Relaxed surfaces of ZrSn2 (Fddd)

Miller indices refer to the conventional cell with roughly a = 9.6 Å, b = 5.6 Å, c = 9.9 Å. A slab's termination, or an adsorbate's site, needn't be the most stable one. Unless it was free, the lattice is the bulk crystal's, which may come from another functional.

A (311) slab (16 Sn and 8 Zr atoms), relaxed in r2SCAN:
24
Lattice="5.7324 0 0 -1.493 8.8462 0 0 0 23.8052" pbc="T T F"
Sn 4.286 5.311 7.384
Sn 2.736 2.433 7.517
Zr -0.022 8.271 7.785
Sn 2.831 8.82 7.87
Sn 1.382 5.704 8.193
Zr -0.082 2.8 8.32
Sn 4.189 7.08 10.132
Sn 1.492 1.211 10.23
Zr 2.844 4.101 10.201
Zr 1.351 7.497 10.815
Sn 4.335 1.603 10.904
Sn -0.037 4.597 10.855
Sn 2.77 5.925 12.901
Zr 0.023 0.031 12.99
Sn 1.41 2.931 12.951
Zr 4.262 3.427 13.604
Sn -0.119 6.317 13.575
Sn 2.916 0.448 13.673
Zr 1.455 4.728 15.485
Sn -0.009 1.824 15.612
Sn 2.781 7.554 15.936
Zr -0.098 8.104 16.021
Sn 4.369 5.095 16.288
Sn 2.819 2.217 16.422

A (311) slab with H added as an adsorbate (1 H, 32 Sn and 16 Zr atoms), relaxed in r2SCAN with the first 24 atoms held:
49
Lattice="4.2393 8.8462 0 -7.2254 8.8462 0 0 0 23.8052" pbc="T T F"
Sn -1.446 5.311 6.134
Sn -2.939 14.157 6.134
Sn -4.489 11.28 6.267
Sn 1.243 11.28 6.267
Zr -5.754 8.271 6.535
Zr -0.022 8.271 6.535
Sn -2.901 8.82 6.62
Sn 2.831 8.82 6.62
Sn -4.35 5.704 6.943
Sn 1.382 5.704 6.943
Zr -0.082 2.8 7.07
Zr -1.575 11.646 7.07
Sn -1.543 7.08 8.882
Sn -3.036 15.926 8.882
Zr -2.889 4.101 8.951
Sn -5.733 10.057 8.98
Sn -0.001 10.057 8.98
Zr -4.382 12.947 8.951
Sn -0.037 4.597 9.605
Zr -4.382 7.497 9.565
Zr 1.351 7.497 9.565
Sn -1.53 13.443 9.605
Sn -2.89 10.449 9.654
Sn 2.842 10.449 9.654
Sn 1.425 2.976 11.736
Sn -2.962 5.914 11.655
Sn 2.776 5.913 11.663
Zr -7.179 8.903 11.709
Zr -1.466 8.852 11.726
Sn -0.089 11.778 11.688
Zr -1.481 3.394 12.299
Sn -0.12 6.289 12.302
Sn -1.607 15.188 12.328
Sn -4.292 9.323 12.41
Sn 1.405 9.299 12.351
Zr -2.922 12.27 12.385
Zr -0.085 13.541 14.214
Sn -0.014 1.87 14.381
Zr 1.386 4.912 14.406
Sn 2.91 7.677 14.388
Sn -1.467 10.605 14.381
Sn -2.915 7.527 14.555
Zr 0.001 7.927 14.823
Zr -5.774 8.17 14.779
Sn -1.497 4.947 15.063
Sn -4.385 11.144 15.127
Sn -2.854 13.994 15.092
Sn 1.337 11.013 15.203
H 0.978 6.413 15.717

A (311) slab with H added as an adsorbate (1 H, 32 Sn and 16 Zr atoms), relaxed in r2SCAN with the first 24 atoms held:
49
Lattice="4.2393 8.8462 0 -7.2254 8.8462 0 0 0 23.8052" pbc="T T F"
Sn -1.446 5.311 6.134
Sn -2.939 14.157 6.134
Sn -4.489 11.28 6.267
Sn 1.243 11.28 6.267
Zr -5.754 8.271 6.535
Zr -0.022 8.271 6.535
Sn -2.901 8.82 6.62
Sn 2.831 8.82 6.62
Sn -4.35 5.704 6.943
Sn 1.382 5.704 6.943
Zr -0.082 2.8 7.07
Zr -1.575 11.646 7.07
Sn -1.543 7.08 8.882
Sn -3.036 15.926 8.882
Zr -2.889 4.101 8.951
Sn -5.733 10.057 8.98
Sn -0.001 10.057 8.98
Zr -4.382 12.947 8.951
Sn -0.037 4.597 9.605
Zr -4.382 7.497 9.565
Zr 1.351 7.497 9.565
Sn -1.53 13.443 9.605
Sn -2.89 10.449 9.654
Sn 2.842 10.449 9.654
Sn 2.784 5.91 11.621
Sn 1.407 2.935 11.698
Sn -2.951 5.939 11.66
Zr -1.478 8.876 11.735
Sn -0.088 11.799 11.678
Zr 0.004 0.026 11.79
Zr -1.475 3.432 12.342
Sn -0.103 6.318 12.311
Zr -2.959 12.268 12.34
Sn -1.593 15.155 12.328
Sn -4.316 9.3 12.43
Sn 1.402 9.35 12.389
Zr 1.486 4.742 14.24
Zr 0.004 13.559 14.234
Sn 0.048 1.887 14.379
Sn -1.478 10.687 14.357
Sn 2.796 7.523 14.494
Sn -2.929 7.557 14.699
Zr -0.088 8.124 14.738
Zr -5.826 8.094 14.808
Sn -1.332 5.09 15.043
Sn -2.809 13.89 15.039
Sn 1.36 11.017 15.161
Sn -4.341 11.075 15.175
H -3.201 17.08 15.922

A (311) slab with H added as an adsorbate (1 H, 32 Sn and 16 Zr atoms), relaxed in r2SCAN with the first 24 atoms held:
49
Lattice="4.2393 8.8462 0 -7.2254 8.8462 0 0 0 23.8052" pbc="T T F"
Sn -1.446 5.311 6.134
Sn -2.939 14.157 6.134
Sn -4.489 11.28 6.267
Sn 1.243 11.28 6.267
Zr -5.754 8.271 6.535
Zr -0.022 8.271 6.535
Sn -2.901 8.82 6.62
Sn 2.831 8.82 6.62
Sn -4.35 5.704 6.943
Sn 1.382 5.704 6.943
Zr -0.082 2.8 7.07
Zr -1.575 11.646 7.07
Sn -1.543 7.08 8.882
Sn -3.036 15.926 8.882
Zr -2.889 4.101 8.951
Sn -5.733 10.057 8.98
Sn -0.001 10.057 8.98
Zr -4.382 12.947 8.951
Sn -0.037 4.597 9.605
Zr -4.382 7.497 9.565
Zr 1.351 7.497 9.565
Sn -1.53 13.443 9.605
Sn -2.89 10.449 9.654
Sn 2.842 10.449 9.654
Zr 0.018 0.047 11.733
Sn -2.962 5.926 11.655
Sn 2.766 5.939 11.67
Zr -1.473 8.879 11.739
Sn -5.796 11.789 11.696
Sn -0.086 11.771 11.693
Zr -1.463 3.413 12.322
Sn -0.126 6.306 12.311
Zr -2.945 12.283 12.337
Sn -1.605 15.177 12.291
Sn -4.308 9.307 12.449
Sn 1.418 9.283 12.387
Zr -0.059 13.579 14.22
Zr 1.438 4.741 14.252
Sn 0.015 1.851 14.353
Sn -1.596 10.618 14.421
Sn -2.957 7.501 14.641
Sn 2.745 7.569 14.64
Zr -0.124 8.104 14.746
Zr -5.847 8.093 14.788
Sn 1.322 11.066 15.042
Sn -2.85 13.994 14.991
Sn -1.378 5.046 15.051
Sn -4.36 11.194 15.358
H -4.749 9.311 15.946

A (311) slab with N added as an adsorbate (1 N, 32 Sn and 16 Zr atoms), relaxed in r2SCAN with the first 24 atoms held:
49
Lattice="4.2393 8.8462 0 -7.2254 8.8462 0 0 0 23.8052" pbc="T T F"
Sn -1.446 5.311 6.134
Sn -2.939 14.157 6.134
Sn -4.489 11.28 6.267
Sn 1.243 11.28 6.267
Zr -5.754 8.271 6.535
Zr -0.022 8.271 6.535
Sn -2.901 8.82 6.62
Sn 2.831 8.82 6.62
Sn -4.35 5.704 6.943
Sn 1.382 5.704 6.943
Zr -0.082 2.8 7.07
Zr -1.575 11.646 7.07
Sn -1.543 7.08 8.882
Sn -3.036 15.926 8.882
Zr -2.889 4.101 8.951
Sn -5.733 10.057 8.98
Sn -0.001 10.057 8.98
Zr -4.382 12.947 8.951
Sn -0.037 4.597 9.605
Zr -4.382 7.497 9.565
Zr 1.351 7.497 9.565
Sn -1.53 13.443 9.605
Sn -2.89 10.449 9.654
Sn 2.842 10.449 9.654
Sn 2.815 5.924 11.634
Sn 1.417 2.968 11.731
Sn -2.929 5.931 11.661
Zr -7.18 8.888 11.733
Zr -1.474 8.875 11.699
Sn -0.071 11.792 11.675
Sn -0.071 6.34 12.267
Zr -2.922 12.252 12.346
Sn -1.577 15.178 12.336
Zr -1.465 3.416 12.382
Sn -4.3 9.313 12.394
Sn 1.407 9.325 12.384
Zr -0.052 13.516 14.219
Sn -0.041 1.809 14.428
Zr 1.372 4.892 14.427
Sn 2.912 7.623 14.356
Sn -1.483 10.635 14.376
Sn -2.93 7.57 14.508
Zr -5.779 8.158 14.793
Zr 0.015 7.839 14.932
Sn -1.593 4.897 15.148
Sn -4.376 11.072 15.103
Sn -2.813 13.925 15.071
Sn 1.274 10.877 15.307
N 0.187 5.957 15.699

A (311) slab with N added as an adsorbate (1 N, 32 Sn and 16 Zr atoms), relaxed in r2SCAN with the first 24 atoms held:
49
Lattice="4.2393 8.8462 0 -7.2254 8.8462 0 0 0 23.8052" pbc="T T F"
Sn -1.446 5.311 6.134
Sn -2.939 14.157 6.134
Sn -4.489 11.28 6.267
Sn 1.243 11.28 6.267
Zr -5.754 8.271 6.535
Zr -0.022 8.271 6.535
Sn -2.901 8.82 6.62
Sn 2.831 8.82 6.62
Sn -4.35 5.704 6.943
Sn 1.382 5.704 6.943
Zr -0.082 2.8 7.07
Zr -1.575 11.646 7.07
Sn -1.543 7.08 8.882
Sn -3.036 15.926 8.882
Zr -2.889 4.101 8.951
Sn -5.733 10.057 8.98
Sn -0.001 10.057 8.98
Zr -4.382 12.947 8.951
Sn -0.037 4.597 9.605
Zr -4.382 7.497 9.565
Zr 1.351 7.497 9.565
Sn -1.53 13.443 9.605
Sn -2.89 10.449 9.654
Sn 2.842 10.449 9.654
Sn -2.959 5.948 11.683
Sn 2.774 5.929 11.657
Zr -7.194 8.874 11.7
Zr -1.452 8.904 11.728
Sn -5.822 11.762 11.663
Sn -0.074 11.798 11.714
Zr -1.449 3.426 12.311
Sn -0.108 6.349 12.339
Zr -2.991 12.236 12.295
Sn -1.621 15.14 12.302
Sn -4.306 9.27 12.4
Sn 1.462 9.31 12.46
Zr 1.463 4.671 14.177
Sn 0.009 1.865 14.335
Sn -1.481 10.729 14.381
Zr -0.073 13.741 14.427
Sn 2.82 7.437 14.672
Sn -2.741 7.753 14.652
Zr -5.754 7.996 14.82
Zr 0.015 8.168 14.797
Sn -1.284 5.067 15.011
Sn -2.974 13.644 15.126
Sn 1.347 11.043 15.195
Sn -4.418 10.954 15.259
N -4.422 6.667 15.451

A (311) slab (32 Sn and 16 Zr atoms), relaxed in r2SCAN with the first 24 atoms held:
48
Lattice="4.2393 8.8462 0 -7.2254 8.8462 0 0 0 23.8052" pbc="T T F"
Sn -1.446 5.311 6.134
Sn -2.939 14.157 6.134
Sn -4.489 11.28 6.267
Sn 1.243 11.28 6.267
Zr -5.754 8.271 6.535
Zr -0.022 8.271 6.535
Sn -2.901 8.82 6.62
Sn 2.831 8.82 6.62
Sn -4.35 5.704 6.943
Sn 1.382 5.704 6.943
Zr -0.082 2.8 7.07
Zr -1.575 11.646 7.07
Sn -1.543 7.08 8.882
Sn -3.036 15.926 8.882
Zr -2.889 4.101 8.951
Sn -5.733 10.057 8.98
Sn -0.001 10.057 8.98
Zr -4.382 12.947 8.951
Sn -0.037 4.597 9.605
Zr -4.382 7.497 9.565
Zr 1.351 7.497 9.565
Sn -1.53 13.443 9.605
Sn -2.89 10.449 9.654
Sn 2.842 10.449 9.654
Sn -2.959 5.93 11.654
Sn 2.774 5.935 11.66
Zr -7.2 8.884 11.737
Zr -1.467 8.884 11.735
Sn -5.81 11.782 11.693
Sn -0.076 11.781 11.693
Zr -1.462 3.43 12.346
Sn -0.116 6.324 12.309
Zr -2.954 12.279 12.342
Sn -1.604 15.169 12.308
Sn -4.306 9.306 12.423
Sn 1.429 9.3 12.417
Zr 1.439 4.745 14.236
Zr -0.046 13.582 14.236
Sn 0.003 1.829 14.357
Sn -1.497 10.673 14.353
Sn -2.955 7.561 14.652
Sn 2.777 7.559 14.678
Zr -5.835 8.097 14.762
Zr -0.1 8.097 14.763
Sn -1.372 5.099 15.039
Sn -2.865 13.939 15.026
Sn 1.342 11.073 15.144
Sn -4.388 11.085 15.156
